Relaxed crystal structures

Na2HfNbSi2O8(PO4) (Cc), relaxed in r2SCAN:
{"group": "Cc", "cell": {"a": 15.43, "b": 8.955, "c": 9.035, "beta": 124.87}, "sites": [["Na", "4a", 0, 0.0587, 0], ["Na", "4a", 0.0784, 0.2715, 0.7404], ["Hf", "4a", 0.4216, 0.2488, 0.808], ["Nb", "4a", 0.2102, 0.248, 0.1749], ["Si", "4a", 0.1691, 0.1004, 0.4824], ["Si", "4a", 0.315, 0.4612, -0.0021], ["P", "4a", 0.4636, 0.1062, 0.4934], ["O", "4a", 0.05, 0.3125, -0.0132], ["O", "4a", 0.076, 0.1712, 0.4911], ["O", "4a", 0.1632, 0.0822, -0.0015], ["O", "4a", 0.1559, 0.1349, 0.2908], ["O", "4a", 0.2323, 0.3616, 0.0126], ["O", "4a", 0.2482, 0.419, 0.3292], ["O", "4a", 0.2813, 0.1615, 0.6435], ["O", "4a", 0.3561, 0.1669, 0.3282], ["O", "4a", 0.3954, 0.4457, 0.6785], ["O", "4a", 0.3889, 0.3552, 0.9697], ["O", "4a", 0.4752, 0.1481, 0.666], ["O", "4a", 0.4729, 0.0615, 0.9838]]}

NbO(PO4) (P4/n), relaxed in r2SCAN:
{"group": "P4/n", "origin": 2, "cell": {"a": 6.419, "c": 4.103}, "sites": [["Nb", "2c", 0.25, 0.25, 0.2187], ["P", "2b", 0.25, 0.75, 0.5], ["O", "2c", 0.25, 0.25, 0.7902], ["O", "8g", 0.2699, 0.5561, 0.286]]}

NbO(PO4) (P21/c), relaxed in r2SCAN:
{"group": "P2_1/c", "cell": {"a": 13.106, "b": 5.31, "c": 13.294, "beta": 120.21}, "sites": [["Nb", "4e", 0.0624, 0.2457, 0.3647], ["Nb", "4e", 0.4376, 0.7563, 0.8022], ["P", "4e", 0.154, 0.7382, 0.5622], ["P", "4e", 0.3461, 0.2651, 0.909], ["O", "4e", -0.0026, 0.0329, 0.2328], ["O", "4e", 0.1279, 0.4777, 0.5069], ["O", "4e", 0.1276, 0.944, 0.4725], ["O", "4e", 0.0813, 0.7834, 0.622], ["O", "4e", 0.2852, 0.7519, 0.6558], ["O", "4e", 0.4915, 0.4634, 0.7605], ["O", "4e", 0.3807, 0.0595, 0.8518], ["O", "4e", 0.3646, 0.5262, 0.8737], ["O", "4e", 0.4181, 0.2364, 0.0417], ["O", "4e", 0.2152, 0.2313, 0.8709]]}

Nb9O21(PO4) (I-4), relaxed in r2SCAN:
{"group": "I-4", "cell": {"a": 15.671, "c": 3.823}, "sites": [["Nb", "2a", 0, 0, 0], ["Nb", "8g", 0.218, 0.1093, 0.0065], ["Nb", "8g", 0.1131, 0.3291, -0.0038], ["P", "2c", 0, 0.5, 0.25], ["O", "2b", 0, 0, 0.5], ["O", "8g", 0.116, 0.053, 0.0021], ["O", "8g", 0.1753, 0.2201, 0.0176], ["O", "8g", 0.2801, 0.9894, 0.0099], ["O", "8g", 0.3553, 0.1554, 0.0094], ["O", "8g", 0.248, 0.3872, 0.0088], ["O", "8g", 0.0647, 0.4491, 0.031]]}

NbO(PO4) (Pna21), relaxed in r2SCAN:
{"group": "Pna2_1", "cell": {"a": 11.329, "b": 6.703, "c": 5.351}, "sites": [["Nb", "4a", 0.0624, 0.1676, 0.25], ["P", "4a", 0.154, 0.4717, 0.7397], ["O", "4a", 0.9951, 0.9834, 0.0217], ["O", "4a", 0.1328, 0.3693, 0.49], ["O", "4a", 0.1221, 0.3367, 0.9583], ["O", "4a", 0.0821, 0.6653, 0.7507], ["O", "4a", 0.2853, 0.5271, 0.756]]}

NbO(PO4) (P212121), relaxed in r2SCAN:
{"group": "P2_12_12_1", "cell": {"a": 5.319, "b": 6.679, "c": 11.292}, "sites": [["Nb", "4a", 0.2395, 0.0835, 0.0623], ["P", "4a", 0.2294, 0.72, 0.8458], ["O", "4a", 0.0281, 0.2739, 0.9892], ["O", "4a", 0.0285, 0.1249, 0.6389], ["O", "4a", 0.0616, 0.4226, 0.3834], ["O", "4a", 0.2326, 0.2256, 0.2149], ["O", "4a", 0.2455, 0.9138, 0.9183]]}

NbO(PO4) (Cmc21), relaxed in r2SCAN:
{"group": "Cmc2_1", "cell": {"a": 6.41, "b": 12.092, "c": 5.368}, "sites": [["Nb", "4a", 0, 0.1102, 0.25], ["P", "4a", 0, 0.301, 0.7457], ["O", "4a", 0, 0.9956, 0.0096], ["O", "4a", 0, 0.2348, 0.5049], ["O", "4a", 0, 0.2258, 0.973], ["O", "8b", 0.1924, 0.3769, 0.7516]]}

NbO(PO4) (Pnma), relaxed in r2SCAN:
{"group": "Pnma", "cell": {"a": 5.321, "b": 6.41, "c": 11.964}, "sites": [["Nb", "4c", 0.2383, 0.25, 0.14], ["P", "4c", 0.2305, 0.25, 0.5514], ["O", "4c", 0.0294, 0.25, 0.2664], ["O", "4c", 0.4386, 0.25, 0.4636], ["O", "4c", 0.472, 0.25, 0.0026], ["O", "8d", 0.2407, 0.5576, 0.1272]]}

NaNbO3 (R3c), relaxed in r2SCAN:
{"group": "R3c", "cell": {"a": 5.488, "c": 13.768}, "sites": [["Na", "6a", 0, 0, 0.2723], ["Nb", "6a", 0, 0, 0.0119], ["O", "18b", 0.0988, 0.3366, 0.0789]]}

NbO(PO4) (Pca21), relaxed in r2SCAN:
{"group": "Pca2_1", "cell": {"a": 13.295, "b": 5.313, "c": 11.333}, "sites": [["Nb", "4a", 0.2086, 0.9916, 0.0624], ["Nb", "4a", 0.0417, 0.492, 0.9376], ["P", "4a", 0.361, 0.4849, 0.1538], ["P", "4a", 0.8894, 0.9833, 0.8462], ["O", "4a", 0.1104, 0.7818, 0.994], ["O", "4a", 0.1399, 0.2817, 0.006], ["O", "4a", 0.3177, 0.2242, 0.131], ["O", "4a", 0.9326, 0.7234, 0.8709], ["O", "4a", 0.2854, 0.6904, 0.1232], ["O", "4a", 0.9649, 0.1904, 0.8748], ["O", "4a", 0.4575, 0.5249, 0.0821], ["O", "4a", 0.7929, 0.024, 0.9181], ["O", "4a", 0.3882, 0.508, 0.2851], ["O", "4a", 0.8617, -0.0017, 0.7148]]}

Nb9O21(PO4) (C2), relaxed in r2SCAN:
{"group": "C2", "cell": {"a": 22.139, "b": 3.833, "c": 15.653, "beta": 135}, "sites": [["Nb", "2a", 0, 0.04, 0], ["Nb", "4c", 0.2182, 0.0026, 0.1091], ["Nb", "4c", 0.1091, -0.0103, 0.3272], ["Nb", "4c", 0.1134, -0.0076, 0.7842], ["Nb", "4c", 0.3293, 0.0011, 0.4427], ["P", "2b", 0, 0.2468, 0.5], ["O", "2a", 0, 0.5098, 0], ["O", "4c", 0.116, 0.0031, 0.063], ["O", "4c", 0.053, 0.9992, 0.1689], ["O", "4c", 0.1756, 0.0143, 0.9554], ["O", "4c", 0.2201, 0.9789, 0.3957], ["O", "4c", 0.2803, 0.0068, 0.2911], ["O", "4c", 0.9892, 0.9865, 0.2695], ["O", "4c", 0.3553, 0.0062, 0.1999], ["O", "4c", 0.1553, 0.9875, 0.5106], ["O", "4c", 0.2482, 0.0055, 0.8608], ["O", "4c", 0.3874, 0.988, 0.6357], ["O", "4c", 0.065, 0.028, 0.6156], ["O", "4c", 0.4494, 0.9655, 0.5144]]}

NbO(PO4) (P21/c), relaxed in r2SCAN:
{"group": "P2_1/c", "cell": {"a": 6.809, "b": 5.326, "c": 12.821, "beta": 118.28}, "sites": [["Nb", "4e", 0.2202, 0.242, 0.3049], ["P", "4e", 0.6024, 0.7333, 0.4007], ["O", "4e", 0.9698, 0.0278, 0.2406], ["O", "4e", 0.4914, 0.4766, 0.3757], ["O", "4e", 0.43, 0.9436, 0.3546], ["O", "4e", 0.7537, 0.7658, 0.5346], ["O", "4e", 0.7541, 0.751, 0.3424]]}
